Relaxed structures: β-In0.5Ga1.5O3/β-Al0.25In0.25Ga1.5O3 on β-Al0.25In0.25Ga1.5O3(001)

Each layer is strained to the substrate's lattice, and an alloy is one ordered cell. In a superlattice, the layers' middles were held while the interfaces relaxed.

Bulk beta-In0.5Ga1.5O3, strained in its (001) plane (In0.5Ga1.5O3), relaxed in r2SCAN:
{"group": "P2/m", "cell": {"a": 6.006, "b": 3.07, "c": 12.38, "beta": 102.71}, "sites": [["Ga", "2m", 0.2047, 0, 0.9089], ["Ga", "2n", 0.1937, 0.5, 0.4003], ["Ga", "2n", 0.3022, 0.5, 0.1492], ["In", "2m", 0.3276, 0, 0.6608], ["O", "2m", 0.1043, 0, 0.157], ["O", "2m", 0.2495, 0, 0.4844], ["O", "2m", 0.4538, 0, 0.8398], ["O", "2n", 0.1, 0.5, 0.675], ["O", "2n", 0.2493, 0.5, 0.9916], ["O", "2n", 0.4123, 0.5, 0.3166]]}

A superlattice of the two layers (3 Al, 29 Ga, 8 In and 60 O atoms), relaxed in r2SCAN:
100
Lattice="12.38 0 0 0 3.07 0 5.6989 0 28.8686" pbc="T T T"
O 8.23 1.535 0.512
O 1.8 0 0.664
Ga 4.646 1.535 1.136
Ga 11.075 0 1.198
O 5.646 0 1.361
O 12.054 1.535 1.487
In 7.741 0 1.822
Al 1.5 1.535 1.772
O 3.322 1.535 2.431
O 9.799 0 2.586
O 1.344 0 3.156
O 7.621 1.535 3.338
Ga 3.213 0 3.828
Ga 9.605 1.535 4
O 5.157 0 4.13
O 11.51 1.535 4.305
Ga 6.142 1.535 4.456
Ga 12.483 0 4.575
O 2.884 1.535 4.987
O 9.281 0 5.152
O 6.764 1.535 6.149
O 12.885 0 6.379
Ga 3.29 1.535 6.775
Ga 9.753 0 6.937
O 4.266 0 7.057
O 10.739 1.535 7.196
In 6.372 0 7.487
Al 12.56 1.535 7.494
O 1.991 1.535 8.115
O 8.434 0 8.266
O 12.387 0 8.855
O 6.268 1.535 9.017
Ga 1.881 0 9.521
Ga 8.238 1.535 9.692
O 3.81 0 9.828
O 10.155 1.535 9.981
Ga 4.796 1.535 10.146
Ga 11.125 0 10.253
O 13.93 1.535 10.674
O 7.911 0 10.834
O 5.381 1.535 11.856
O 11.504 0 12.054
Ga 14.358 1.535 12.443
Ga 8.383 0 12.617
O 2.919 0 12.815
O 9.358 1.535 12.858
In 5.037 0 13.207
Al 11.167 1.535 13.157
O 13.011 1.535 13.719
O 7.097 0 13.966
O 10.955 0 14.512
O 4.988 1.535 14.737
In 13.008 0 15.254
Ga 6.902 1.535 15.404
O 15.078 0 15.708
O 8.787 1.535 15.702
Ga 9.762 0 15.962
Ga 3.669 1.535 16.023
O 6.538 0 16.552
O 12.508 1.535 16.573
O 4.204 1.535 17.744
O 10.157 0 17.769
Ga 13.044 1.535 18.297
Ga 6.944 0 18.363
O 14.009 0 18.614
O 7.909 1.535 18.613
Ga 9.79 1.535 18.922
In 16.09 0 19.071
O 11.717 1.535 19.567
O 5.759 0 19.81
O 9.604 0 20.352
O 16.026 1.535 20.595
In 11.653 0 21.091
Ga 5.573 1.535 21.24
O 13.734 0 21.548
O 7.454 1.535 21.55
Ga 8.419 0 21.811
Ga 14.7 1.535 21.876
O 5.215 0 22.399
O 11.176 1.535 22.425
O 8.826 0 23.621
O 15.245 1.535 23.596
Ga 11.721 1.535 24.145
Ga 5.622 0 24.21
O 12.696 0 24.455
O 6.586 1.535 24.462
Ga 8.464 1.535 24.785
In 14.777 0 24.928
O 10.395 1.535 25.424
O 16.829 0 25.674
O 8.275 0 26.206
O 14.726 1.535 26.447
In 10.312 0 26.952
Ga 16.665 1.535 27.101
O 12.399 0 27.349
O 6.165 1.535 27.425
Ga 7.131 0 27.708
Ga 13.36 1.535 27.677
O 16.33 0 28.269
O 9.791 1.535 28.275
